Relaxed crystal structures

RbLa3Te4 (P63/mmc), relaxed in r2SCAN+rVV10:
{"group": "P6_3/mmc", "cell": {"a": 4.628, "c": 31.825}, "sites": [["Rb", "2c", "1/3", "2/3", 0.25], ["La", "2a", 0, 0, 0], ["La", "4f", "1/3", "2/3", 0.6161], ["Te", "4e", 0, 0, 0.1725], ["Te", "4f", "1/3", "2/3", 0.0581]]}

LaSbTe (P4/nmm), relaxed in r2SCAN+rVV10:
{"group": "P4/nmm", "origin": 2, "cell": {"a": 4.397, "c": 9.637}, "sites": [["La", "2c", 0.25, 0.25, 0.2773], ["Sb", "2a", 0.75, 0.25, 0], ["Te", "2c", 0.25, 0.25, 0.6274]]}

La4ScTe5 (R-3m), relaxed in r2SCAN+rVV10:
{"group": "R-3m", "cell": {"a": 4.44, "c": 56.033}, "sites": [["La", "6c", 0, 0, 0.2015], ["La", "6c", 0, 0, 0.396], ["Sc", "3a", 0, 0, 0], ["Te", "3b", 0, 0, 0.5], ["Te", "6c", 0, 0, 0.0971], ["Te", "6c", 0, 0, 0.306]]}

La6Ge2AsTe3 (C2/m), relaxed in r2SCAN+rVV10:
{"group": "C2/m", "cell": {"a": 19.699, "b": 4.467, "c": 9.058, "beta": 104.38}, "sites": [["La", "4i", 0.162, 0, 0.0986], ["La", "4i", 0.1723, 0, 0.5691], ["La", "4i", 0.4933, 0, 0.7626], ["Ge", "4i", 0.3343, 0, 0.6688], ["As", "2a", 0, 0, 0], ["Te", "2c", 0, 0, 0.5], ["Te", "4i", 0.3343, 0, 0.1665]]}

La5SbTe4 (I4/mmm), relaxed in r2SCAN+rVV10:
{"group": "I4/mmm", "cell": {"a": 4.575, "c": 32.423}, "sites": [["La", "2a", 0, 0, 0], ["La", "4e", 0, 0, 0.2011], ["La", "4e", 0, 0, 0.4014], ["Sb", "2b", 0, 0, 0.5], ["Te", "4e", 0, 0, 0.1006], ["Te", "4e", 0, 0, 0.3008]]}

NaLa3Te4 (I4/mmm), relaxed in r2SCAN+rVV10:
{"group": "I4/mmm", "cell": {"a": 6.449, "c": 12.913}, "sites": [["Na", "2a", 0, 0, 0], ["La", "2b", 0, 0, 0.5], ["La", "4d", 0, 0.5, 0.25], ["Te", "4c", 0, 0.5, 0], ["Te", "4e", 0, 0, 0.2465]]}

Ba5La3Te8 (R-3m), relaxed in r2SCAN+rVV10:
{"group": "R-3m", "cell": {"a": 9.535, "c": 23.676}, "sites": [["Ba", "3a", 0, 0, 0], ["Ba", "3b", 0, 0, 0.5], ["Ba", "9d", 0.5, 0, 0.5], ["La", "9e", 0.5, 0, 0], ["Te", "6c", 0, 0, 0.2567], ["Te", "18h", 0.1616, 0.8384, 0.5884]]}

BaLa3Te4 (Cmmm), relaxed in r2SCAN+rVV10:
{"group": "Cmmm", "cell": {"a": 9.364, "b": 13.155, "c": 4.62}, "sites": [["Ba", "2a", 0, 0, 0], ["La", "2b", 0.5, 0, 0], ["La", "4f", 0.25, 0.25, 0.5], ["Te", "4h", 0.2614, 0, 0.5], ["Te", "4i", 0, 0.2553, 0]]}

La5Te4Br (R-3m), relaxed in r2SCAN+rVV10:
{"group": "R-3m", "cell": {"a": 4.556, "c": 54.348}, "sites": [["La", "3a", 0, 0, 0], ["La", "6c", 0, 0, 0.1967], ["La", "6c", 0, 0, 0.4023], ["Te", "6c", 0, 0, 0.1032], ["Te", "6c", 0, 0, 0.2989], ["Br", "3b", 0, 0, 0.5]]}

PrSbTe (P4/nmm), relaxed in r2SCAN+rVV10:
{"group": "P4/nmm", "origin": 2, "cell": {"a": 4.342, "c": 9.624}, "sites": [["Pr", "2c", 0.25, 0.25, 0.2758], ["Sb", "2a", 0.75, 0.25, 0], ["Te", "2c", 0.25, 0.25, 0.6233]]}

LaSbTe (P4/nmm), relaxed in LDA:
{"group": "P4/nmm", "origin": 2, "cell": {"a": 4.332, "c": 9.373}, "sites": [["La", "2c", 0.25, 0.25, 0.277], ["Sb", "2a", 0.75, 0.25, 0], ["Te", "2c", 0.25, 0.25, 0.6286]]}
